Relaxed point defects in Ir2Ge3Te3 (R-3)

Each is one defect in a periodic cell, named by the atoms that it adds and removes. Nearby atoms may have rearranged, and its site needn't be the most stable one. Unless it was free, the lattice is the bulk crystal's, which may come from another functional.

One interstitial H atom (Ge12HIr8Te12), relaxed in r2SCAN with the lattice free:
33
Lattice="-6.3897 3.6891 5.2056 -6.3897 -3.6891 -5.2056 0 -7.3782 5.2056" pbc="T T T"
Ir -6.366 -3.651 -1.452
Te -10.515 -2.328 -1.11
Te -7.685 -5.447 -0.024
Te -4.152 -3.896 -0.024
Te -7.262 -1.611 -0.024
Te -8.561 -8.709 1.01
Ir -6.317 -7.316 1.338
Ir -9.565 -1.861 1.338
Ir -3.217 -1.777 1.338
Ge -4.31 -6.002 1.719
Ge -9.43 -4.257 1.719
Ge -5.359 -0.696 1.719
Ge -5.318 -9.215 2.477
Ge -11.709 -1.777 2.477
Ge -2.072 0.038 2.477
Ge -10.508 -7.39 2.621
Ge -1.058 -5.37 2.621
Ge -7.532 1.805 2.621
Ge -7.36 -6.631 3.438
Ge -3.289 -3.022 3.438
Ge -8.449 -1.301 3.438
Ir -9.5 -5.524 3.8
Ir -3.178 -5.429 3.8
Ir -6.421 -0.001 3.8
Te -3.146 -8.098 4.096
Te -11.827 -4.217 4.096
Te -5.465 -5.692 5.19
Te -8.584 -3.412 5.19
Te -5.05 -1.851 5.19
Te -9.648 -6.6 6.216
Te -7.279 0.665 6.216
Ir -6.366 -3.651 6.712
H -6.366 -3.651 8.309
